Relaxed structures: C2/m Nb6C5(11-1) on P-6m2 WC(10-10)

3 cells of Nb6C5(11-1) on 12 of WC(10-10), with [101] along [1-216]; the film is strained by +1.0% and −1.3% in the plane and +0.3% along its normal. The learned potential PET-MAD placed the film on the substrate, for up to three pairs of terminations. DFT then relaxed up to 6 Å on each side of the interface, with the rest of the substrate held and the rest of the film rigid, and the same atoms of each slab alone.

The interface (105 C, 54 Nb and 60 W atoms), relaxed in r2SCAN+rVV10:
219
Lattice="5.6658 2.9049 0 -5.6658 14.5245 0 0 0 38.4" pbc="T T F"
W -0.002 2.905 7.233
W 2.83 2.905 7.233
W 5.663 2.904 7.233
W -0.002 5.809 7.233
W 2.83 5.809 7.233
W -2.835 8.714 7.233
W -0.002 8.714 7.233
W 2.83 8.714 7.233
W -2.835 11.619 7.233
W -0.002 11.619 7.233
W -2.835 14.524 7.233
W -0.002 14.524 7.233
C 1.413 1.452 7.959
C -1.42 4.357 7.959
C 1.413 4.357 7.959
C 4.246 4.357 7.959
C -1.42 7.262 7.959
C 1.413 7.262 7.959
C -1.42 10.167 7.959
C 1.413 10.167 7.959
C -4.253 13.072 7.959
C -1.42 13.072 7.959
C 1.413 13.072 7.959
C -1.42 15.977 7.959
W -0.002 1.452 9.664
W 2.831 1.452 9.664
W -0.001 4.357 9.664
W 2.831 4.357 9.664
W -0.001 7.262 9.664
W 2.831 7.262 9.664
W -2.834 10.167 9.664
W -0.002 10.167 9.664
W 2.831 10.167 9.664
W -2.834 13.072 9.664
W -0.002 13.072 9.664
W -0.001 15.977 9.664
C 1.411 2.905 10.52
C 4.244 2.905 10.52
C -1.421 5.81 10.52
C 1.411 5.81 10.52
C 4.244 5.81 10.52
C -1.422 8.715 10.52
C 1.411 8.715 10.52
C -4.254 11.62 10.52
C -1.422 11.62 10.52
C 1.411 11.62 10.52
C -4.254 14.524 10.52
C -1.421 14.524 10.52
W 0 0 12.194
W 0 2.905 12.194
W 2.833 2.905 12.194
W 0 5.81 12.194
W 2.833 5.81 12.194
W -2.833 8.715 12.194
W 0 8.715 12.194
W 2.833 8.715 12.194
W -2.833 11.62 12.194
W 0 11.62 12.194
W -2.833 14.525 12.194
W 0 14.525 12.194
C 1.416 1.452 13.033
C -1.416 4.357 13.033
C 1.416 4.357 13.033
C 4.249 4.357 13.033
C -1.416 7.262 13.033
C 1.416 7.262 13.033
C -1.416 10.167 13.033
C 1.416 10.167 13.033
C -4.249 13.072 13.033
C -1.416 13.072 13.033
C 1.416 13.072 13.033
C -1.416 15.977 13.033
W 0.004 1.46 14.706
W 2.839 1.465 14.704
W 0.001 4.365 14.712
W 2.834 4.358 14.707
W -0.005 7.26 14.719
W 2.829 7.268 14.713
W -2.836 10.168 14.719
W -0.005 10.156 14.712
W 2.827 10.159 14.715
W -2.835 13.063 14.704
W 0.002 13.075 14.706
W 0.007 15.977 14.711
C 4.253 2.91 15.546
C 4.264 5.817 15.527
C -1.435 11.613 15.542
C 1.406 11.618 15.528
C -4.246 14.524 15.532
C -1.396 14.53 15.513
C 1.431 2.906 15.552
C -1.431 5.817 15.559
C 1.405 5.817 15.551
C -1.419 8.716 15.562
C 1.405 8.704 15.575
C -4.242 11.616 15.595
W -2.815 14.517 17.146
W 0.014 0.028 17.232
W 0.007 2.908 17.215
W 2.839 5.792 17.194
W -2.855 8.688 17.199
W -0.015 11.643 17.185
W 2.837 2.893 17.269
W -0.014 5.851 17.256
W -0.008 8.715 17.268
W 2.819 8.698 17.269
W -2.832 11.609 17.31
W 0.018 14.513 17.274
C -1.441 13.072 17.797
C -1.399 4.365 17.855
C 1.414 4.376 17.908
C 4.29 4.407 17.895
C 1.355 10.154 17.906
C -1.397 15.978 17.884
C 1.495 1.402 18.026
C -1.385 10.182 18.039
C -4.282 13.134 18.016
C 1.465 7.191 18.132
C -1.507 7.287 18.057
C 1.408 12.993 18.253
Nb 4.039 6.713 19.826
Nb -2.478 9.229 19.836
Nb 0.255 10.598 19.758
Nb -3.592 14.549 19.819
Nb 1.304 5.313 19.854
Nb -0.651 15.956 19.856
C 0.375 3.435 20.431
C -0.501 8.738 20.442
C -1.55 14.129 20.424
C 3.218 4.843 20.479
C 2.277 10.247 20.473
C -4.307 12.627 20.498
Nb 0.62 13.531 20.793
Nb -1.324 6.772 20.857
Nb 2.42 2.915 21.075
Nb -0.448 1.533 21.21
Nb 1.484 8.317 21.176
Nb -2.308 12.211 21.193
C -3.072 10.173 21.723
C -0.211 11.62 21.72
C 1.661 0.944 21.774
C 4.492 2.401 21.75
C 0.704 6.302 21.751
C 3.57 7.742 21.753
Nb -0.132 4.403 22.429
Nb -0.997 9.723 22.406
Nb 1.734 11.175 22.413
Nb -4.779 13.585 22.439
Nb -2.024 15.037 22.443
Nb 2.765 5.844 22.452
C -0.827 2.326 23.114
C 1.072 9.113 23.095
C -2.71 12.977 23.106
Nb 4.122 3.197 23.822
Nb 0.348 7.088 23.803
Nb -3.423 10.945 23.797
Nb -0.669 12.395 23.845
Nb 1.212 1.748 23.855
Nb 3.107 8.523 23.856
C -0.491 5.168 24.464
C 2.328 6.639 24.478
C -1.444 10.507 24.462
C 1.402 11.942 24.461
C -5.223 14.375 24.475
C -2.382 15.81 24.479
Nb 4.416 6.056 25.025
Nb 0.639 9.929 25.025
Nb -3.138 13.802 25.025
Nb 1.541 4.686 25.242
Nb -2.236 8.559 25.242
Nb -0.348 15.337 25.242
C 0.791 2.671 25.807
C 3.631 4.113 25.813
C -0.146 7.986 25.813
C 2.679 9.45 25.807
C -3.923 11.86 25.813
C -1.098 13.323 25.807
Nb 2.86 2.205 26.435
Nb -0.917 6.079 26.435
Nb 0.972 12.857 26.435
Nb -0.06 0.744 26.488
Nb 1.829 7.522 26.488
Nb -1.948 11.396 26.488
C 1.127 5.489 27.172
C -2.65 9.362 27.172
C -0.761 16.14 27.172
Nb 0.427 3.444 27.783
Nb 2.315 10.222 27.783
Nb -1.462 14.095 27.783
Nb 3.177 4.882 27.854
Nb -0.6 8.755 27.854
Nb -4.377 12.628 27.854
C -0.416 1.531 28.536
C 2.397 2.978 28.533
C -1.38 6.851 28.533
C 1.473 8.309 28.536
C -2.304 12.182 28.536
C 0.508 13.63 28.533
Nb 4.522 2.368 29.068
Nb 0.745 6.241 29.068
Nb -3.032 10.114 29.068
Nb 1.592 1.025 29.407
Nb 3.481 7.803 29.407
Nb -0.296 11.677 29.407
C -0.073 4.359 29.875
C 1.815 11.137 29.875
C -1.962 15.01 29.875
C 2.725 5.783 29.958
C -1.052 9.656 29.958
C -4.829 13.53 29.958
Nb -0.819 2.467 30.357
Nb 1.867 3.818 30.402
Nb -1.91 7.691 30.402
Nb 1.069 9.246 30.357
Nb -2.708 13.119 30.357
Nb -0.021 14.469 30.402
C 1.087 2.017 31.1
C 2.975 8.795 31.1
C -0.802 12.668 31.1

The strained slab of C2/m Nb6C5(11-1) alone (45 C and 54 Nb atoms), relaxed in r2SCAN+rVV10:
99
Lattice="5.6658 2.9049 0 -5.6658 14.5245 0 0 0 25.6" pbc="T T F"
Nb -1.59 4.217 7.212
Nb 0.298 10.995 7.212
Nb -3.479 14.869 7.212
Nb 1.239 5.662 7.26
Nb -2.538 9.535 7.26
Nb -0.65 16.313 7.26
C 0.436 3.748 7.58
C 3.278 5.207 7.602
C -0.499 9.08 7.602
C 2.324 10.526 7.58
C -4.276 12.953 7.602
C -1.453 14.399 7.58
Nb 2.487 3.244 8.335
Nb -1.29 7.117 8.335
Nb 0.599 13.895 8.335
Nb -0.371 1.852 8.466
Nb 1.518 8.63 8.466
Nb -2.26 12.503 8.466
C 4.553 2.716 9.039
C 0.775 6.589 9.039
C -3.002 10.462 9.039
C 1.724 1.237 9.057
C 3.613 8.015 9.057
C -0.164 11.888 9.057
Nb -0.055 4.649 9.741
Nb 2.837 6.099 9.72
Nb -0.94 9.972 9.72
Nb 1.833 11.428 9.741
Nb -4.717 13.845 9.72
Nb -1.944 15.301 9.741
C -0.759 2.61 10.392
C 1.13 9.388 10.392
C -2.647 13.261 10.392
Nb 1.289 2.022 11.121
Nb 4.199 3.475 11.076
Nb 0.422 7.348 11.076
Nb 3.178 8.8 11.121
Nb -3.355 11.221 11.076
Nb -0.6 12.673 11.121
C 2.409 6.904 11.75
C -1.369 10.777 11.75
C -5.146 14.65 11.75
C -0.42 5.433 11.753
C 1.469 12.211 11.753
C -2.308 16.084 11.753
Nb -1.176 3.417 12.31
Nb 0.713 10.195 12.31
Nb -3.064 14.069 12.31
Nb 1.615 4.952 12.527
Nb -2.163 8.825 12.527
Nb -0.274 15.603 12.527
C 0.864 2.938 13.092
C 3.705 4.379 13.098
C -0.072 8.253 13.098
C 2.753 9.716 13.092
C -3.85 12.126 13.098
C -1.024 13.589 13.092
Nb 2.934 2.471 13.72
Nb -0.843 6.345 13.72
Nb 1.045 13.123 13.72
Nb 0.014 1.01 13.773
Nb 1.903 7.789 13.773
Nb -1.875 11.662 13.773
C 1.201 5.755 14.457
C -2.576 9.629 14.457
C -0.687 16.407 14.457
Nb 0.5 3.71 15.069
Nb 3.251 5.148 15.139
Nb -0.526 9.021 15.139
Nb 2.389 10.489 15.069
Nb -4.304 12.895 15.139
Nb -1.388 14.362 15.069
C -0.342 1.797 15.822
C 2.471 3.244 15.818
C -1.307 7.118 15.818
C 1.547 8.575 15.822
C -2.231 12.448 15.822
C 0.582 13.896 15.818
Nb 4.596 2.634 16.353
Nb 0.819 6.507 16.353
Nb -2.958 10.38 16.353
Nb 1.666 1.292 16.692
Nb 3.554 8.07 16.692
Nb -0.223 11.943 16.692
C 0 4.625 17.16
C 2.799 6.05 17.243
C -0.978 9.923 17.243
C 1.889 11.403 17.16
C -4.755 13.796 17.243
C -1.888 15.276 17.16
Nb -0.746 2.734 17.642
Nb 1.143 9.512 17.642
Nb -2.634 13.385 17.642
Nb 1.941 4.084 17.687
Nb -1.836 7.957 17.687
Nb 0.052 14.735 17.687
C 1.16 2.283 18.385
C 3.049 9.061 18.385
C -0.728 12.935 18.385

The interface (105 C, 54 Nb and 60 W atoms), relaxed in r2SCAN+rVV10:
219
Lattice="5.6658 2.9049 0 -5.6658 14.5245 0 0 0 38.4" pbc="T T F"
W -0.002 2.905 7.562
W 2.83 2.905 7.562
W 5.663 2.904 7.562
W -0.002 5.809 7.562
W 2.83 5.809 7.562
W -2.835 8.714 7.562
W -0.002 8.714 7.562
W 2.83 8.714 7.562
W -2.835 11.619 7.562
W -0.002 11.619 7.562
W -2.835 14.524 7.562
W -0.002 14.524 7.562
C 1.413 1.452 8.288
C -1.42 4.357 8.288
C 1.413 4.357 8.288
C 4.246 4.357 8.288
C -1.42 7.262 8.288
C 1.413 7.262 8.288
C -1.42 10.167 8.288
C 1.413 10.167 8.288
C -4.253 13.072 8.288
C -1.42 13.072 8.288
C 1.413 13.072 8.288
C -1.42 15.977 8.288
W -0.002 1.452 9.993
W 2.831 1.452 9.993
W -0.001 4.357 9.993
W 2.831 4.357 9.993
W -0.001 7.262 9.993
W 2.831 7.262 9.993
W -2.834 10.167 9.993
W -0.002 10.167 9.993
W 2.831 10.167 9.993
W -2.834 13.072 9.993
W -0.002 13.072 9.993
W -0.001 15.977 9.993
C 1.411 2.905 10.849
C 4.244 2.905 10.849
C -1.421 5.81 10.849
C 1.411 5.81 10.849
C 4.244 5.81 10.849
C -1.422 8.715 10.849
C 1.411 8.715 10.849
C -4.254 11.62 10.849
C -1.422 11.62 10.849
C 1.411 11.62 10.849
C -4.254 14.524 10.849
C -1.421 14.524 10.849
W 0 0 12.523
W 0 2.905 12.523
W 2.833 2.905 12.523
W 0 5.81 12.523
W 2.833 5.81 12.523
W -2.833 8.715 12.523
W 0 8.715 12.523
W 2.833 8.715 12.523
W -2.833 11.62 12.523
W 0 11.62 12.523
W -2.833 14.525 12.523
W 0 14.525 12.523
C 1.416 1.452 13.362
C -1.416 4.357 13.362
C 1.416 4.357 13.362
C 4.249 4.357 13.362
C -1.416 7.262 13.362
C 1.416 7.262 13.362
C -1.416 10.167 13.362
C 1.416 10.167 13.362
C -4.249 13.072 13.362
C -1.416 13.072 13.362
C 1.416 13.072 13.362
C -1.416 15.977 13.362
W -0.002 1.453 15.031
W 2.841 1.46 15.04
W -0.012 4.356 15.034
W 2.826 4.354 15.03
W -0.011 7.25 15.043
W 2.823 7.26 15.042
W 2.823 10.143 15.034
W -2.827 10.174 15.026
W -2.817 13.088 15.036
W 0.008 13.078 15.046
W 0.009 15.989 15.04
W -0.001 10.167 15.051
C 1.41 2.905 15.851
C 4.253 2.909 15.893
C -1.439 5.797 15.91
C 1.389 5.804 15.851
C 4.238 5.809 15.866
C -1.42 8.709 15.857
C 1.407 8.7 15.899
C -4.221 11.626 15.851
C -1.392 11.63 15.902
C 1.399 11.609 15.869
C -4.237 14.534 15.87
C -1.392 14.545 15.885
W -0.022 2.87 17.538
W 2.807 2.928 17.547
W 2.815 5.815 17.503
W -2.839 8.681 17.466
W -2.805 11.65 17.519
W 0.059 14.529 17.534
W 0.024 0.022 17.574
W -0.038 5.782 17.579
W -0.041 8.67 17.556
W 2.823 8.71 17.623
W -2.813 14.535 17.573
W 0.002 11.63 17.65
C 1.38 4.327 18.137
C 1.425 1.466 18.22
C -4.185 13.079 18.189
C 4.177 4.39 18.298
C -1.499 7.287 18.337
C 1.584 13.063 18.267
C -1.332 13.171 18.317
C 1.391 7.199 18.353
C 1.365 10.129 18.403
C -1.354 16.015 18.415
C -1.399 4.293 18.489
C -1.495 10.157 18.456
C -2.865 10.014 19.243
C 1.505 6.356 19.473
C -0.69 16.605 19.583
Nb 0.727 4.102 20.192
Nb 3.625 5.469 20.233
Nb -3.018 7.815 20.192
Nb -0.173 9.381 20.299
Nb -4.167 13.181 20.3
Nb -1.227 14.587 20.254
C -0.093 2.141 20.907
C 2.677 3.6 20.857
C -1.02 7.491 20.934
C 1.782 8.892 20.945
C -2.102 12.715 20.934
C 0.749 14.201 20.901
Nb 4.717 3.003 21.438
Nb -2.844 10.747 21.409
Nb 1.01 6.918 21.478
Nb 1.84 1.705 21.656
Nb -1.873 5.576 21.693
Nb -0.052 12.298 21.686
C 0.217 4.981 22.212
C 3.061 6.42 22.205
C -0.767 10.285 22.18
C 2.085 11.708 22.183
C -4.559 14.171 22.207
C -1.721 15.577 22.222
Nb -0.57 3.105 22.86
Nb 2.181 4.526 22.888
Nb -1.612 8.409 22.894
Nb 1.318 9.862 22.894
Nb -2.503 13.72 22.868
Nb 0.257 15.146 22.923
C 1.479 2.463 23.571
C -2.283 6.342 23.582
C -0.424 13.098 23.58
Nb 0.773 0.413 24.28
Nb 3.521 1.867 24.321
Nb -0.235 5.752 24.332
Nb 2.674 7.194 24.279
Nb -1.115 11.065 24.278
Nb 1.635 12.528 24.314
C -1.015 3.854 24.934
C 1.827 5.289 24.939
C -1.966 9.162 24.938
C 0.865 10.628 24.94
C -2.919 14.502 24.934
C -0.078 15.942 24.947
Nb 1.06 3.281 25.496
Nb -2.717 7.154 25.496
Nb -0.829 13.932 25.496
Nb 3.85 4.815 25.712
Nb 0.073 8.689 25.712
Nb -3.704 12.562 25.712
C 0.275 1.319 26.275
C 3.098 2.789 26.267
C -0.679 6.662 26.267
C 2.163 8.097 26.275
C -1.614 11.97 26.275
C 1.21 13.44 26.267
Nb 1.381 6.183 26.923
Nb -2.396 10.056 26.923
Nb -0.508 16.834 26.923
Nb -1.504 4.731 26.963
Nb 0.384 11.509 26.963
Nb -3.393 15.383 26.963
C 3.44 5.603 27.639
C -0.338 9.476 27.639
C -4.115 13.349 27.639
Nb -0.163 2.12 28.287
Nb 2.724 3.567 28.271
Nb -1.053 7.44 28.271
Nb 1.725 8.899 28.287
Nb -2.052 12.772 28.287
Nb 0.836 14.218 28.271
C 1.911 1.63 28.984
C 4.717 3.094 28.983
C -1.866 5.503 28.984
C 0.94 6.968 28.983
C -2.837 10.841 28.983
C 0.022 12.281 28.984
Nb 0.196 4.958 29.626
Nb 3.048 6.362 29.555
Nb -0.729 10.235 29.555
Nb 2.084 11.736 29.626
Nb -4.506 14.108 29.555
Nb -1.693 15.609 29.626
C -0.592 3.028 30.397
C 2.218 4.473 30.406
C -1.559 8.347 30.406
C 1.297 9.806 30.397
C -2.481 13.68 30.397
C 0.329 15.125 30.406
Nb 1.435 2.546 30.772
Nb 4.26 3.996 30.815
Nb -2.342 6.419 30.772
Nb 0.483 7.869 30.815
Nb -3.295 11.742 30.815
Nb -0.454 13.197 30.772

The strained slab of C2/m Nb6C5(11-1) alone (45 C and 54 Nb atoms), relaxed in r2SCAN+rVV10:
99
Lattice="5.6658 2.9049 0 -5.6658 14.5245 0 0 0 25.6" pbc="T T F"
C 1.506 5.89 7.216
C -2.271 9.763 7.216
C -0.382 16.541 7.216
Nb 0.704 4.114 7.912
Nb -3.073 7.987 7.913
Nb -1.184 14.765 7.913
Nb 3.415 5.482 7.959
Nb -0.362 9.355 7.959
Nb -4.139 13.228 7.959
C -0.138 2.149 8.341
C 1.75 8.927 8.341
C -2.027 12.8 8.341
C 2.646 3.606 8.468
C -1.131 7.479 8.468
C 0.757 14.258 8.468
Nb 4.775 3.027 8.914
Nb 0.998 6.9 8.914
Nb -2.779 10.773 8.914
Nb 1.827 1.691 9.239
Nb -1.95 5.564 9.239
Nb -0.061 12.343 9.239
C 0.175 4.961 9.786
C 2.994 6.418 9.783
C -0.783 10.291 9.783
C 2.063 11.739 9.786
C -4.56 14.165 9.783
C -1.714 15.612 9.786
Nb -0.609 3.058 10.467
Nb 2.151 4.5 10.512
Nb -1.626 8.374 10.512
Nb 1.28 9.836 10.467
Nb -2.497 13.709 10.467
Nb 0.263 15.152 10.512
C 1.451 2.456 11.142
C -2.326 6.329 11.142
C -0.438 13.107 11.142
Nb 0.748 0.414 11.835
Nb 2.637 7.192 11.835
Nb -1.14 11.065 11.835
Nb 3.499 1.866 11.884
Nb -0.278 5.739 11.884
Nb 1.61 12.517 11.884
C -1.053 3.854 12.503
C 1.782 5.292 12.524
C -1.995 9.165 12.524
C 0.835 10.632 12.503
C -2.942 14.506 12.503
C -0.106 15.943 12.524
Nb 1.031 3.281 13.069
Nb -2.747 7.155 13.069
Nb -0.858 13.933 13.069
Nb 3.821 4.816 13.285
Nb 0.044 8.689 13.285
Nb -3.733 12.562 13.285
C 0.245 1.319 13.848
C 3.069 2.789 13.84
C -0.708 6.663 13.84
C 2.134 8.098 13.848
C -1.643 11.971 13.848
C 1.18 13.441 13.84
Nb -1.534 4.732 14.536
Nb 1.352 6.184 14.496
Nb -2.426 10.057 14.496
Nb 0.355 11.51 14.536
Nb -3.422 15.383 14.536
Nb -0.537 16.835 14.496
C 3.41 5.603 15.213
C -0.367 9.477 15.213
C -4.144 13.35 15.213
Nb 2.695 3.567 15.844
Nb -1.082 7.44 15.844
Nb 0.806 14.219 15.844
Nb -0.193 2.121 15.86
Nb 1.696 8.899 15.86
Nb -2.082 12.772 15.86
C 1.882 1.631 16.557
C 4.688 3.095 16.556
C -1.896 5.504 16.557
C 0.911 6.968 16.556
C -2.867 10.842 16.556
C -0.007 12.282 16.557
Nb 3.019 6.362 17.128
Nb -0.759 10.236 17.128
Nb -4.536 14.109 17.128
Nb 0.166 4.958 17.2
Nb 2.055 11.736 17.2
Nb -1.722 15.61 17.2
C -0.621 3.029 17.97
C 2.188 4.474 17.979
C -1.589 8.347 17.979
C 1.267 9.807 17.97
C -2.51 13.68 17.97
C 0.3 15.125 17.979
Nb 1.405 2.547 18.345
Nb -2.372 6.42 18.345
Nb -0.483 13.198 18.345
Nb 4.23 3.996 18.388
Nb 0.453 7.87 18.388
Nb -3.324 11.743 18.388
